Relaxed structures: C2/m Hf2Te(001) on Fm-3m Cu(110)

3 cells of Hf2Te(001) on 9 of Cu(110), with [1-10] along [1-10]; the film is strained by −1.5% and −3.1% in the plane and +1.6% along its normal. The learned potential PET-MAD placed the film on the substrate, for up to three pairs of terminations. DFT then relaxed up to 6 Å on each side of the interface, with the rest of the substrate held and the rest of the film rigid, and the same atoms of each slab alone.

The interface (90 Cu, 48 Hf and 24 Te atoms), relaxed in r2SCAN+rVV10:
162
Lattice="-7.5718 0 0 -2.5239 -10.7081 0 0 0 44.8" pbc="T T F"
Cu -8.83 -8.925 6.913
Cu -6.306 -8.925 6.913
Cu -3.782 -8.925 6.913
Cu -8.83 -5.356 6.913
Cu -6.306 -5.356 6.913
Cu -3.782 -5.356 6.913
Cu -6.306 -1.787 6.913
Cu -3.782 -1.787 6.913
Cu -1.258 -1.787 6.913
Cu -7.568 -7.141 8.048
Cu -5.044 -7.141 8.048
Cu -2.52 -7.141 8.048
Cu -7.568 -3.571 8.048
Cu -5.044 -3.571 8.048
Cu -2.52 -3.571 8.048
Cu -7.568 -0.002 8.048
Cu -5.044 -0.002 8.048
Cu -2.52 -0.002 8.048
Cu -8.829 -8.923 9.345
Cu -6.305 -8.923 9.345
Cu -3.781 -8.923 9.345
Cu -8.829 -5.354 9.345
Cu -6.305 -5.354 9.345
Cu -3.781 -5.354 9.345
Cu -6.305 -1.784 9.345
Cu -3.781 -1.784 9.345
Cu -1.257 -1.784 9.345
Cu -7.57 -7.139 10.58
Cu -5.046 -7.139 10.58
Cu -2.523 -7.139 10.58
Cu -7.57 -3.57 10.58
Cu -5.046 -3.57 10.58
Cu -2.523 -3.57 10.58
Cu -7.57 0 10.58
Cu -5.046 0 10.58
Cu -2.523 0 10.58
Cu -8.834 -8.924 11.819
Cu -6.31 -8.924 11.819
Cu -3.786 -8.924 11.819
Cu -6.31 -5.354 11.819
Cu -3.786 -5.354 11.819
Cu -1.262 -5.354 11.819
Cu -6.31 -1.785 11.819
Cu -3.786 -1.785 11.819
Cu -1.262 -1.785 11.819
Cu -7.574 -10.707 13.075
Cu -5.044 -10.704 13.064
Cu -2.528 -10.703 13.1
Cu -7.574 -7.136 13.082
Cu -5.044 -7.138 13.074
Cu -2.52 -7.137 13.095
Cu -7.576 -3.566 13.092
Cu -5.049 -3.573 13.074
Cu -2.521 -3.568 13.082
Cu -8.837 -8.919 14.337
Cu -6.306 -8.916 14.313
Cu -6.313 -5.351 14.316
Cu -3.778 -5.354 14.343
Cu -1.263 -5.352 14.341
Cu -6.319 -1.778 14.32
Cu -3.782 -1.784 14.314
Cu -3.779 -8.911 14.355
Cu -1.263 -1.782 14.352
Cu -5.044 -10.698 15.535
Cu -7.564 -10.701 15.558
Cu -2.541 -10.696 15.64
Cu -7.566 -7.135 15.582
Cu -5.05 -7.118 15.564
Cu -2.52 -7.14 15.63
Cu -7.579 -3.564 15.611
Cu -5.042 -3.556 15.55
Cu -2.516 -3.582 15.591
Cu -6.313 -8.899 16.838
Cu -6.3 -5.297 16.829
Cu -6.314 -1.758 16.831
Cu -3.735 -1.795 16.836
Cu -8.867 -8.929 16.879
Cu -3.816 -8.887 16.926
Cu -8.823 -5.372 16.884
Cu -3.758 -5.354 16.905
Cu -1.246 -1.806 16.909
Cu -2.53 -0.009 17.937
Cu -7.619 -7.139 17.999
Cu -5.091 -7.063 18.006
Cu -4.951 -3.52 17.975
Cu -5.049 -0.037 17.956
Cu -2.586 -10.663 18.142
Cu -2.445 -3.632 18.095
Cu -7.512 -3.531 18.085
Cu -2.58 -7.155 18.171
Hf -4.745 -8.954 19.884
Hf -3.947 -5.316 19.878
Hf -3.14 -1.726 19.885
Te -7.377 -10.139 20.348
Te -6.504 -6.615 20.257
Te -5.74 -3.021 20.296
Te -2.404 -7.574 20.843
Te -1.588 -4.004 20.809
Te -0.699 -0.466 20.837
Hf -7.531 -8.234 22.437
Hf -6.697 -4.695 22.418
Hf -5.85 -1.11 22.446
Hf -5.598 -10.601 22.709
Hf -4.765 -7.037 22.697
Hf -3.936 -3.453 22.693
Hf -2.907 -9.363 23.133
Hf -2.072 -5.77 23.13
Hf -1.231 -2.224 23.131
Hf -8.061 -10.036 24.751
Hf -7.22 -6.467 24.751
Hf -6.379 -2.898 24.751
Hf -5.307 -8.787 25.156
Hf -4.466 -5.217 25.156
Hf -3.624 -1.648 25.156
Hf -2.546 -7.532 25.538
Hf -1.704 -3.963 25.538
Hf -0.863 -0.393 25.538
Te -7.697 -8.217 27.041
Te -6.856 -4.647 27.041
Te -6.014 -1.078 27.041
Te -3.567 -9.212 27.723
Te -2.725 -5.643 27.723
Te -1.884 -2.074 27.723
Hf -6.122 -10.484 27.794
Hf -5.281 -6.914 27.794
Hf -4.44 -3.345 27.794
Hf -4.811 -8.87 30.311
Hf -3.97 -5.301 30.311
Hf -3.129 -1.731 30.311
Te -7.365 -10.14 30.383
Te -6.524 -6.571 30.383
Te -5.682 -3.001 30.383
Te -2.397 -7.569 31.066
Te -1.556 -3.999 31.066
Te -0.715 -0.43 31.066
Hf -7.549 -8.248 32.568
Hf -6.708 -4.679 32.568
Hf -5.867 -1.11 32.568
Hf -5.621 -10.555 32.951
Hf -4.779 -6.986 32.951
Hf -3.938 -3.417 32.951
Hf -2.868 -9.314 33.355
Hf -2.027 -5.745 33.355
Hf -1.185 -2.176 33.355
Hf -8.03 -9.993 34.957
Hf -7.188 -6.424 34.957
Hf -6.347 -2.855 34.957
Hf -5.263 -8.761 35.335
Hf -4.421 -5.191 35.335
Hf -3.58 -1.622 35.335
Hf -2.504 -7.543 35.729
Hf -1.663 -3.974 35.729
Hf -0.822 -0.405 35.729
Te -7.683 -8.195 37.316
Te -6.842 -4.625 37.316
Te -6.001 -1.056 37.316
Hf -6.024 -10.473 37.632
Hf -5.183 -6.904 37.632
Hf -4.342 -3.335 37.632
Te -3.543 -9.182 38.009
Te -2.702 -5.613 38.009
Te -1.861 -2.043 38.009

The strained slab of C2/m Hf2Te(001) alone (48 Hf and 24 Te atoms), relaxed in r2SCAN+rVV10:
72
Lattice="-7.5718 0 0 -2.5239 -10.7081 0 0 0 32" pbc="T T F"
Te -7.254 -10.167 7.026
Te -6.412 -6.598 7.026
Te -5.571 -3.029 7.026
Hf -4.75 -8.877 7.379
Hf -3.909 -5.308 7.379
Hf -3.067 -1.739 7.379
Te -2.256 -7.587 7.763
Te -1.415 -4.018 7.764
Te -0.574 -0.448 7.764
Hf -7.427 -8.243 9.31
Hf -6.586 -4.673 9.31
Hf -5.745 -1.104 9.31
Hf -5.521 -10.572 9.69
Hf -4.68 -7.002 9.69
Hf -3.839 -3.433 9.69
Hf -2.796 -9.341 10.082
Hf -1.955 -5.771 10.082
Hf -1.114 -2.202 10.082
Hf -7.969 -10.025 11.697
Hf -7.128 -6.456 11.697
Hf -6.286 -2.887 11.697
Hf -5.215 -8.775 12.101
Hf -4.373 -5.206 12.101
Hf -3.532 -1.637 12.101
Hf -2.453 -7.521 12.483
Hf -1.612 -3.952 12.483
Hf -0.771 -0.382 12.483
Te -7.605 -8.206 13.986
Te -6.763 -4.636 13.986
Te -5.922 -1.067 13.986
Hf -6.03 -10.473 14.739
Te -3.474 -9.201 14.669
Hf -5.188 -6.903 14.739
Te -2.633 -5.632 14.669
Hf -4.347 -3.334 14.739
Te -1.791 -2.062 14.669
Te -7.272 -10.129 17.329
Hf -4.719 -8.859 17.257
Te -6.431 -6.56 17.329
Hf -3.878 -5.29 17.257
Te -5.59 -2.99 17.329
Hf -3.036 -1.72 17.257
Te -2.305 -7.558 18.011
Te -1.464 -3.988 18.011
Te -0.622 -0.419 18.011
Hf -7.457 -8.237 19.514
Hf -6.616 -4.668 19.514
Hf -5.774 -1.099 19.514
Hf -5.528 -10.544 19.897
Hf -4.687 -6.975 19.897
Hf -3.846 -3.406 19.897
Hf -2.776 -9.303 20.3
Hf -1.934 -5.734 20.3
Hf -1.093 -2.165 20.3
Hf -7.937 -9.982 21.902
Hf -7.096 -6.413 21.902
Hf -6.255 -2.844 21.902
Hf -5.17 -8.75 22.281
Hf -4.329 -5.181 22.281
Hf -3.488 -1.611 22.281
Hf -2.412 -7.532 22.674
Hf -1.571 -3.963 22.674
Hf -0.729 -0.394 22.674
Te -7.591 -8.184 24.262
Te -6.75 -4.614 24.262
Te -5.908 -1.045 24.262
Hf -5.932 -10.463 24.578
Hf -5.091 -6.893 24.578
Hf -4.249 -3.324 24.578
Te -3.451 -9.171 24.954
Te -2.61 -5.602 24.954
Te -1.768 -2.032 24.954
